Relaxed structures from a DFT study of Ta at the Σ3 (110) twist grain boundary in bcc Mo

They can include metastable forms and reference structures, such as a clean host or a free molecule. Learned potentials proposed many of the starting structures, and made any amorphous part.

A bicrystal and its third vector (Mo155Ta), relaxed in r2SCAN:
156
Lattice="7.7178 5.4573 -0.0109 -7.7178 5.4573 0.0063 -1.3264 -1.0423 29.1297" pbc="T T T"
Mo -3.864 4.1 0.023
Mo 3.854 4.1 0.012
Mo -3.864 6.829 0.019
Mo 3.854 6.829 0.014
Mo -1.282 2.282 0.087
Mo 1.271 3.159 0.083
Mo -1.282 5.01 0.088
Mo 6.435 5.01 0.077
Mo -6.446 5.887 0.087
Mo 1.271 5.887 0.081
Mo -1.282 7.74 0.082
Mo 1.271 8.616 0.082
Mo -0.009 1.357 2.288
Mo 2.565 2.27 2.275
Mo -2.582 3.177 2.287
Mo -0.009 4.086 2.287
Mo -5.153 4.999 2.288
Mo 2.565 4.999 2.277
Mo -2.582 5.906 2.281
Mo 5.135 5.905 2.274
Mo -0.009 6.814 2.288
Mo 2.565 7.728 2.275
Mo -2.582 8.634 2.282
Mo -0.009 9.543 2.287
Mo -1.302 2.271 4.512
Mo 1.275 3.176 4.503
Mo -3.871 4.088 4.508
Mo 3.847 4.087 4.497
Mo -1.301 5 4.515
Mo 6.417 5 4.503
Mo -6.443 5.904 4.507
Mo 1.276 5.904 4.5
Mo -3.871 6.816 4.505
Mo 3.847 6.816 4.499
Mo -1.301 7.728 4.508
Mo 1.275 8.632 4.503
Mo -0.016 1.359 6.733
Mo 2.56 2.269 6.732
Mo -2.592 3.177 6.744
Mo -0.016 4.087 6.729
Mo -5.159 4.997 6.744
Mo 2.559 4.997 6.735
Mo -2.592 5.906 6.737
Mo 5.126 5.905 6.731
Mo -0.017 6.815 6.733
Mo 2.559 7.726 6.732
Mo -2.592 8.635 6.738
Mo -0.017 9.545 6.73
Mo -1.307 2.272 8.972
Mo 1.269 3.175 8.966
Mo -3.881 4.085 8.975
Mo 3.84 4.089 8.964
Mo -1.309 5 8.977
Mo 6.41 4.999 8.962
Mo -6.451 5.901 8.964
Mo 1.268 5.902 8.96
Mo -3.88 6.816 8.969
Mo 3.838 6.816 8.966
Mo -1.306 7.73 8.965
Mo 1.268 8.632 8.961
Mo -0.027 1.36 11.177
Mo 2.541 2.274 11.175
Mo -2.598 3.172 11.2
Mo -0.024 4.089 11.179
Mo -5.171 4.998 11.203
Mo 2.55 5.002 11.19
Mo -2.59 5.899 11.18
Mo 5.122 5.907 11.187
Mo -0.021 6.818 11.177
Mo 2.547 7.724 11.187
Mo -2.597 8.633 11.199
Mo -0.025 9.546 11.172
Mo -1.302 2.288 13.401
Mo 1.251 3.168 13.395
Mo -1.306 5.016 13.396
Mo 6.416 5.024 13.391
Mo -6.488 5.884 13.398
Mo 1.248 5.893 13.396
Mo -1.285 7.755 13.393
Mo 1.246 8.615 13.395
Mo -3.886 4.042 13.468
Mo 3.831 4.101 13.456
Ta -3.887 6.798 13.474
Mo 3.831 6.801 13.456
Mo -0.041 1.304 15.701
Mo -0.036 4.03 15.699
Mo -0.03 6.756 15.701
Mo -0.035 9.488 15.699
Mo -2.615 2.198 15.77
Mo -5.175 3.085 15.774
Mo 2.543 3.089 15.767
Mo -2.618 4.927 15.766
Mo 5.101 4.932 15.758
Mo -5.181 5.813 15.784
Mo 2.542 5.818 15.766
Mo -2.606 7.665 15.782
Mo -1.328 0.371 17.974
Mo 1.239 2.197 17.965
Mo -1.329 3.1 17.974
Mo -3.9 4.007 17.985
Mo 3.815 4.013 17.975
Mo -6.476 4.923 17.964
Mo 1.241 4.923 17.963
Mo -1.327 5.825 17.971
Mo -3.901 6.739 17.983
Mo 3.816 6.739 17.972
Mo 1.24 7.651 17.963
Mo -1.33 8.557 17.965
Mo -0.05 1.282 20.18
Mo -2.618 2.194 20.2
Mo -5.195 3.099 20.196
Mo 2.523 3.099 20.187
Mo -0.051 4.011 20.183
Mo -2.618 4.923 20.195
Mo 5.1 4.922 20.186
Mo -5.195 5.828 20.193
Mo 2.522 5.828 20.187
Mo -0.052 6.741 20.18
Mo -2.619 7.651 20.195
Mo -0.051 9.469 20.185
Mo -1.34 0.372 22.438
Mo -3.913 1.284 22.431
Mo 1.228 2.188 22.42
Mo -1.339 3.1 22.436
Mo -3.913 4.012 22.432
Mo 3.804 4.012 22.421
Mo -6.49 4.917 22.425
Mo 1.228 4.917 22.419
Mo -1.34 5.829 22.433
Mo -3.913 6.741 22.427
Mo 1.228 7.645 22.421
Mo -1.339 8.557 22.431
Mo -0.062 1.282 24.644
Mo -5.207 3.101 24.645
Mo 2.511 3.101 24.634
Mo -0.062 4.011 24.645
Mo 5.086 4.917 24.644
Mo -5.207 5.829 24.641
Mo 2.511 5.829 24.635
Mo -0.062 6.74 24.644
Mo -2.632 2.188 24.656
Mo -7.78 4.011 24.656
Mo -2.632 4.917 24.65
Mo -2.632 7.645 24.651
Mo 1.226 2.181 26.846
Mo 3.783 4.023 26.84
Mo 1.227 4.91 26.845
Mo -3.935 6.751 26.845
Mo 1.227 7.638 26.845
Mo -1.355 0.354 26.918
Mo -3.935 1.294 26.85
Mo -1.355 3.083 26.918
Mo -3.934 4.023 26.851
Mo -6.491 4.91 26.851
Mo -1.355 5.811 26.914
Mo -1.355 8.54 26.914

A bicrystal and its third vector (Mo77Ta), relaxed in r2SCAN:
78
Lattice="7.7178 0 -0.0031 0 5.4573 -0.0001 -1.3056 -1.0305 29.1397" pbc="T T T"
Mo 3.857 1.378 0.011
Mo 3.857 4.107 0.009
Mo 1.274 0.44 0.079
Mo 6.44 2.293 0.074
Mo 1.273 3.17 0.081
Mo 6.44 5.02 0.076
Mo 5.142 0.457 2.271
Mo -0.003 1.366 2.287
Mo 2.571 2.279 2.271
Mo 5.142 3.185 2.274
Mo -0.003 4.094 2.285
Mo 2.57 5.008 2.274
Mo 1.285 0.456 4.497
Mo 3.855 1.367 4.496
Mo 6.425 2.279 4.498
Mo 1.283 3.184 4.5
Mo 3.855 4.095 4.493
Mo 6.426 5.009 4.502
Mo 5.136 0.457 6.728
Mo -0.005 1.367 6.733
Mo 2.571 2.277 6.729
Mo 5.136 3.187 6.731
Mo -0.005 4.095 6.725
Mo 2.571 5.004 6.733
Mo 1.28 0.45 8.954
Mo 3.852 1.367 8.962
Mo 6.426 2.283 8.956
Mo 1.282 3.182 8.964
Mo 3.852 4.095 8.962
Mo 6.423 5.008 8.965
Mo 5.147 0.453 11.172
Mo -0.008 1.369 11.176
Mo 2.555 2.278 11.172
Mo 5.137 3.179 11.193
Mo -0.007 4.097 11.172
Mo 2.565 5.01 11.193
Mo 6.436 -0.429 13.396
Mo 1.247 0.432 13.396
Mo 6.456 2.303 13.391
Mo 1.267 3.168 13.399
Ta 3.85 1.351 13.471
Mo 3.851 4.08 13.461
Mo -0.01 1.319 15.712
Mo -0.01 4.049 15.709
Mo 5.125 -0.505 15.77
Mo 2.56 0.38 15.789
Mo 5.137 2.226 15.787
Mo 2.569 3.109 15.775
Mo 1.27 -0.515 17.97
Mo 6.42 0.388 17.976
Mo 3.844 1.302 17.987
Mo 1.265 2.217 17.976
Mo 6.415 3.119 17.969
Mo 3.844 4.031 17.987
Mo 5.131 -0.516 20.198
Mo 2.554 0.39 20.199
Mo -0.02 1.302 20.189
Mo 5.131 2.213 20.2
Mo 2.554 3.119 20.197
Mo -0.02 4.031 20.197
Mo 1.261 -0.522 22.43
Mo 6.411 0.39 22.44
Mo 3.838 1.302 22.431
Mo 1.262 2.205 22.433
Mo 6.412 3.118 22.436
Mo 3.837 4.031 22.432
Mo 2.548 0.389 24.646
Mo 2.547 3.118 24.644
Mo 5.123 -0.522 24.655
Mo -0.025 1.301 24.655
Mo 5.123 2.207 24.657
Mo -0.025 4.029 24.657
Mo 3.822 1.309 26.849
Mo 1.267 -0.531 26.854
Mo 6.403 0.375 26.918
Mo 1.266 2.197 26.855
Mo 6.402 3.104 26.918
Mo 3.822 4.038 26.851

A bicrystal and its third vector (Mo38Ta), relaxed in r2SCAN:
39
Lattice="7.7178 0 -0.0061 0 2.7287 -0.0006 -1.3169 -1.0361 29.1683" pbc="T T T"
Mo 3.856 1.379 0.009
Mo 1.273 0.441 0.078
Mo 6.439 2.293 0.074
Mo 5.139 0.456 2.273
Mo -0.006 1.367 2.287
Mo 2.567 2.281 2.273
Mo 1.279 0.457 4.497
Mo 3.85 1.368 4.493
Mo 6.419 2.28 4.499
Mo 5.129 0.46 6.73
Mo -0.013 1.369 6.728
Mo 2.564 2.277 6.73
Mo 1.271 0.452 8.957
Mo 3.842 1.368 8.958
Mo 6.414 2.285 8.959
Mo 5.135 0.449 11.177
Mo -0.019 1.371 11.171
Mo 2.544 2.287 11.177
Mo 6.442 -0.415 13.405
Mo 1.233 0.433 13.408
Ta 3.836 1.347 13.481
Mo -0.025 1.312 15.737
Mo 5.122 -0.515 15.808
Mo 2.545 0.365 15.811
Mo 1.25 -0.525 17.999
Mo 6.402 0.375 17.999
Mo 3.828 1.289 18.017
Mo 5.114 -0.529 20.226
Mo 2.537 0.379 20.224
Mo -0.037 1.29 20.22
Mo 1.243 -0.535 22.457
Mo 6.393 0.378 22.465
Mo 3.82 1.289 22.457
Mo 5.104 -0.534 24.681
Mo 2.528 0.377 24.67
Mo -0.044 1.29 24.681
Mo 1.246 -0.543 26.88
Mo 6.383 0.363 26.944
Mo 3.801 1.299 26.876
